Relaxed crystal structures

ReMn3C (P4/mmm), relaxed in r2SCAN:
{"group": "P4/mmm", "cell": {"a": 3.988, "c": 4.006}, "sites": [["Mn", "1a", 0, 0, 0], ["Re", "1c", 0.5, 0.5, 0], ["Mn", "2e", 0, 0.5, 0.5], ["C", "1d", 0.5, 0.5, 0.5]]}
